Relaxed crystal structures

SrTa2Nb2O6 (P4/mmm), relaxed in r2SCAN:
{"group": "P4/mmm", "cell": {"a": 4.161, "c": 8.077}, "sites": [["Sr", "1a", 0, 0, 0], ["Ta", "2h", 0.5, 0.5, 0.2514], ["Nb", "2e", 0, 0.5, 0.5], ["O", "1b", 0, 0, 0.5], ["O", "1c", 0.5, 0.5, 0], ["O", "4i", 0, 0.5, 0.2332]]}

NbO2 (I41/a), no spin, relaxed in r2SCAN:
{"group": "I4_1/a", "origin": 2, "cell": {"a": 9.688, "c": 5.991}, "sites": [["Nb", "16f", 0.0115, 0.0077, 0.2767], ["O", "16f", 0.1027, 0.4012, 0.0078], ["O", "16f", 0.1094, 0.3851, 0.4868]]}

NbO2 (P42/mnm), no spin, relaxed in r2SCAN:
{"group": "P4_2/mnm", "cell": {"a": 4.936, "c": 2.899}, "sites": [["Nb", "2a", 0, 0, 0], ["O", "4f", 0.288, 0.288, 0]]}

SnTaNbO6 (Cm), relaxed in r2SCAN:
{"group": "Cm", "cell": {"a": 9.937, "b": 3.839, "c": 7.643, "beta": 113.42}, "sites": [["Sn", "2a", 0, 0, 0], ["Ta", "2a", 0.1856, 0, 0.6486], ["Nb", "2a", 0.8271, 0, 0.4028], ["O", "2a", 0.0358, 0, 0.7371], ["O", "2a", 0.3076, 0, 0.4664], ["O", "2a", 0.3534, 0, 0.8748], ["O", "2a", 0.7009, 0, 0.1607], ["O", "2a", 0.7088, 0, 0.5972], ["O", "2a", 1.0049, 0, 0.3827]]}

SnTaNbO6 (Cc), relaxed in r2SCAN:
{"group": "Cc", "cell": {"a": 17.229, "b": 4.88, "c": 5.57, "beta": 91.35}, "sites": [["Sn", "4a", 0, 0.2288, 0.25], ["Ta", "4a", 0.3318, 0.2563, 0.3442], ["Nb", "4a", 0.6716, 0.7406, 0.6815], ["O", "4a", 0.4303, 0.4189, 0.4162], ["O", "4a", 0.5763, 0.5787, 0.6056], ["O", "4a", 0.3595, 0.0382, 0.0843], ["O", "4a", 0.647, 0.9595, 0.938], ["O", "4a", 0.2226, 0.0625, 0.3606], ["O", "4a", 0.7848, 0.9405, 0.6574]]}
